Relaxed structures from a DFT study of an interstitial N2 molecule in amorphous In-Ga-Zn oxide (In:Ga:Zn = 4:1:1)

They can include metastable forms and reference structures, such as a clean host or a free molecule. Learned potentials proposed many of the starting structures, and made any amorphous part.

A periodic cell (Ga12In48N2O102Zn12), relaxed in r2SCAN:
176
Lattice="13.2307 0 0 0 13.2307 0 0 0 13.2307" pbc="T T T"
Ga 2.603 9.918 0.123
O 0.788 9.679 0.235
In 8.065 0.313 0.312
O 6.382 12.355 0.284
O 11.036 4.658 0.371
In 7.298 8.776 0.36
Ga 10.97 2.875 0.496
O 3.474 2.068 0.622
In 9.44 6.004 0.611
Ga 12.745 8.318 0.838
In 4.616 5.926 0.951
In 12.974 11.351 0.968
In 7.168 3.708 1.143
O 8.746 10.079 1.117
O 11.547 9.763 1.165
O 1.084 12.983 1.246
In 1.972 3.415 1.424
O 11.167 7.112 1.395
O 11.467 12.803 1.427
O 3.742 12.894 1.488
Zn 5.165 11.579 1.609
O 3.385 10.347 1.7
O 0.427 5.081 1.851
O 8.36 7.457 1.893
Ga 4.629 1.137 2.119
In 12.811 1.087 2.12
O 6.176 9.895 2.06
O 6.291 2.054 2.151
O 8.742 4.56 2.205
O 3.272 4.792 2.185
O 3.623 7.345 2.166
O 11.039 2.365 2.272
In 10.047 8.748 2.312
Zn 1.935 6.382 2.407
O 0.458 7.718 2.391
O 6.03 5.186 2.506
O 8.389 13.036 2.457
Zn 2.311 11.794 2.582
In 4.513 8.984 2.941
In 7.739 11.001 2.854
O 0.93 2.421 2.983
In 12.13 6.227 3.138
O 0.463 10.843 3.067
In 10.38 12.479 3.154
O 5.623 12.909 3.288
O 3.784 2.201 3.356
In 7.529 6.385 3.445
O 9.702 10.484 3.635
In 10.067 3.564 3.677
In 4.779 3.985 3.693
In 7.175 1.095 3.914
O 11.428 8.202 3.884
O 12.161 0.147 4.005
In 0.12 9.043 4.009
O 10.481 5.49 4.228
O 5.917 7.885 4.306
O 1.997 12.68 4.26
O 3.864 10.274 4.415
In 2.39 1.387 4.556
O 8.603 2.47 4.643
Zn 0.128 3.581 4.6
O 0.225 5.544 4.683
O 8.634 7.865 4.83
O 6.95 10.862 4.892
In 0.198 11.947 4.947
O 5.999 2.752 5.018
O 9.611 12.995 5.043
In 5.057 11.955 5.09
O 3.948 5.159 5.159
O 7.548 5.318 5.206
Zn 4.655 6.838 5.177
O 1.553 8.052 5.187
O 11.575 2.933 5.314
In 10.391 9.249 5.407
O 12.307 10.21 5.614
O 1.254 2.525 5.731
In 11.201 0.883 5.791
Ga 7.594 3.573 5.792
In 7.132 8.953 5.787
O 6.685 0.16 5.931
O 3.852 0.348 5.965
In 9.369 6.162 6.027
Ga 0.937 6.518 6.078
In 2.93 9.431 6.084
In 8.29 12.084 6.307
O 1.524 10.913 6.608
O 10.654 7.609 6.718
O 3.886 7.707 6.735
O 8.885 10.064 6.663
In 5.335 1.685 6.757
O 12.596 12.831 6.778
O 9.373 4.236 6.943
O 4.401 10.927 6.929
Zn 3.667 4.847 7.002
O 1.666 5.112 7.149
In 11.22 3.409 7.446
In 2.757 12.411 7.362
O 3.836 2.989 7.515
O 6.935 3.368 7.541
Zn 12.917 10.81 7.514
O 10.264 1.505 7.567
In 1.672 2.854 7.695
O 0.347 7.237 7.724
O 6.45 8.714 7.819
O 8.146 6.255 8.032
O 12.862 2.43 8.301
O 8.996 12.213 8.305
O 1.954 0.85 8.352
In 11.701 7.745 8.415
Ga 8.189 4.45 8.54
O 12.09 5.144 8.475
Zn 9.616 10.341 8.49
In 4.787 7.34 8.563
O 11.557 9.876 8.644
In 12.994 0.437 8.734
Ga 0.731 5.569 8.742
O 5.344 1.176 8.814
O 4.347 5.356 8.781
In 5.043 10.558 8.838
Ga 7.666 7.747 8.938
Ga 9.75 0.533 9.033
Zn 5.375 3.465 9.02
O 0.36 11.779 9.23
O 3.412 11.968 9.339
O 9.074 8.731 9.5
Zn 6.828 0.254 9.57
O 1.496 3.845 9.588
O 4.113 8.931 9.723
O 9.668 4.03 9.762
In 3.461 0.971 9.89
O 8.367 1.236 10.021
O 6.159 11.759 10.019
O 11.277 0.311 10.066
O 6.988 4.134 10.103
Ga 11.169 5.045 10.107
O 1.651 6.369 10.131
O 6.385 7.223 10.194
O 11.052 6.906 10.259
Zn 2.02 11.092 10.325
O 0.876 9.557 10.369
O 4.135 3 10.588
In 3.07 4.847 10.612
In 12.345 10.657 10.569
N 8.373 11.221 10.882
Ga 9.927 8.161 11.091
O 1.68 1.055 11.223
In 0.558 2.782 11.284
In 8.479 2.955 11.29
O 12.327 4.27 11.256
In 1.343 7.922 11.397
N 8.156 10.296 11.427
In 6.511 5.575 11.635
In 4.829 8.126 11.602
O 10.871 9.623 11.603
O 4.404 0.437 11.725
O 4.298 6.038 11.73
In 5.22 11.724 11.907
In 11.234 0.316 12.235
O 2.959 11.359 12.175
O 12.536 11.934 12.188
In 4.994 2.371 12.397
O 8.857 7.545 12.412
O 5.746 9.771 12.406
O 1.567 4.091 12.634
O 8.205 4.691 12.63
O 13.109 7.206 12.636
O 2.995 8.331 12.554
O 9.759 1.94 12.712
O 7.08 2.018 12.701
O 9.554 12.425 12.694
In 2.54 0.2 12.994
O 12.517 1.939 13.084
In 12.976 5.218 13.083
Zn 10.194 10.664 13.122
O 5.522 4.249 13.165
O 6.092 7.115 13.195

A periodic cell (Ga12In48N2O102Zn12), relaxed in HSE06:
176
Lattice="13.2307 0 0 0 13.2307 0 0 0 13.2307" pbc="T T T"
Ga 2.615 9.926 0.126
In 8.045 0.316 0.323
O 11.015 4.644 0.317
O 0.806 9.694 0.27
O 6.362 12.37 0.299
In 7.298 8.76 0.357
Ga 10.952 2.864 0.483
O 3.49 2.08 0.636
In 9.434 5.987 0.613
Ga 12.771 8.317 0.85
In 4.646 5.929 0.994
In 12.961 11.349 0.964
In 7.158 3.705 1.135
O 8.748 10.047 1.106
O 11.556 9.743 1.152
O 1.066 12.981 1.223
O 11.177 7.089 1.397
In 1.978 3.417 1.469
O 11.463 12.779 1.46
O 3.724 12.918 1.511
Zn 5.162 11.611 1.648
O 3.396 10.361 1.705
O 0.402 5.098 1.9
O 8.367 7.436 1.9
In 12.791 1.076 2.114
Ga 4.619 1.161 2.125
O 6.181 9.908 2.062
O 6.291 2.055 2.159
O 8.746 4.526 2.175
O 3.274 4.807 2.191
O 3.641 7.359 2.169
O 11.048 2.379 2.26
In 10.061 8.73 2.286
Zn 1.938 6.394 2.405
O 0.464 7.731 2.41
O 6.04 5.177 2.526
O 8.373 13.012 2.468
Zn 2.286 11.807 2.577
In 7.759 10.972 2.847
In 4.524 9 2.934
O 0.921 2.395 2.971
O 0.455 10.841 3.078
In 12.134 6.229 3.154
In 10.37 12.466 3.165
O 5.599 12.928 3.311
O 3.776 2.224 3.365
In 7.522 6.397 3.458
O 9.706 10.467 3.615
In 10.053 3.553 3.66
In 4.786 3.988 3.71
In 7.161 1.089 3.911
O 11.428 8.204 3.871
O 12.148 0.14 4.008
In 0.111 9.047 4.015
O 10.493 5.459 4.219
O 5.931 7.885 4.291
O 1.966 12.693 4.262
O 3.894 10.263 4.433
In 2.378 1.386 4.538
O 8.594 2.459 4.624
Zn 0.126 3.592 4.623
O 0.198 5.561 4.724
O 8.64 7.844 4.834
O 6.96 10.855 4.886
In 0.179 11.946 4.941
O 5.999 2.744 5.03
O 9.62 12.982 5.048
In 5.072 11.949 5.103
O 3.994 5.182 5.154
O 7.587 5.294 5.188
Zn 4.648 6.882 5.193
O 1.519 8.079 5.227
O 11.582 2.91 5.312
In 10.394 9.233 5.393
O 12.298 10.213 5.606
O 1.335 2.59 5.716
In 11.199 0.872 5.79
Ga 7.603 3.558 5.791
In 7.154 8.949 5.766
O 6.684 0.147 5.93
O 3.845 0.339 5.957
In 9.389 6.136 6.016
Ga 0.913 6.535 6.108
In 2.919 9.456 6.083
In 8.294 12.08 6.296
O 8.903 10.07 6.635
O 1.527 10.931 6.617
In 5.317 1.671 6.743
O 10.652 7.597 6.703
O 3.878 7.75 6.734
O 12.6 12.832 6.774
O 9.4 4.219 6.942
O 4.396 10.948 6.947
Zn 3.651 4.837 6.975
O 1.665 5.132 7.168
In 11.239 3.395 7.428
In 2.747 12.432 7.357
O 3.845 2.992 7.517
O 6.967 3.354 7.54
Zn 12.911 10.816 7.514
O 10.287 1.497 7.566
In 1.68 2.848 7.699
O 0.301 7.22 7.752
O 6.492 8.636 7.761
O 8.201 6.224 8.038
O 12.882 2.413 8.252
O 8.998 12.214 8.286
O 1.954 0.855 8.365
In 11.661 7.738 8.415
Ga 8.219 4.43 8.543
O 12.089 5.103 8.487
In 4.83 7.369 8.528
Zn 9.621 10.331 8.467
O 11.562 9.861 8.644
In 12.974 0.438 8.727
O 4.39 5.389 8.719
O 5.324 1.166 8.794
Ga 0.712 5.557 8.753
Ga 7.69 7.714 8.916
In 4.977 10.614 8.869
Ga 9.734 0.538 9.023
Zn 5.411 3.441 8.996
O 0.32 11.788 9.256
O 3.369 11.987 9.338
O 9.079 8.716 9.487
Zn 6.806 0.265 9.576
O 1.517 3.839 9.595
O 4.158 8.931 9.706
O 9.668 4.019 9.791
In 3.457 0.983 9.902
O 8.354 1.242 10.012
O 6.122 11.774 10.04
O 11.262 0.344 10.058
O 6.995 4.13 10.102
Ga 11.175 5.024 10.119
O 1.658 6.364 10.122
O 11.038 6.89 10.248
O 6.411 7.22 10.18
O 0.881 9.566 10.424
Zn 1.985 11.131 10.358
In 3.144 4.885 10.473
O 4.152 3.013 10.576
In 12.335 10.624 10.575
N 8.376 11.254 10.857
Ga 9.914 8.144 11.086
O 1.699 1.08 11.252
In 0.589 2.806 11.324
In 8.46 2.953 11.297
O 12.373 4.295 11.256
In 1.364 7.903 11.391
N 8.163 10.321 11.375
In 6.5 5.574 11.623
In 4.848 8.128 11.589
O 10.849 9.61 11.586
O 4.406 0.453 11.727
O 4.323 6.046 11.657
In 5.221 11.728 11.934
In 11.201 0.316 12.21
O 2.973 11.379 12.192
O 12.452 11.9 12.196
In 4.977 2.394 12.397
O 8.86 7.536 12.421
O 5.769 9.766 12.392
O 3.011 8.361 12.521
O 8.176 4.695 12.627
O 9.722 1.94 12.716
O 7.056 2.021 12.71
O 1.5 4.052 12.74
O 13.168 7.195 12.668
O 9.536 12.439 12.722
In 2.554 0.217 13.011
O 12.468 1.904 13.06
In 12.962 5.219 13.127
Zn 10.196 10.667 13.109
O 5.508 4.267 13.175
O 6.076 7.114 13.194
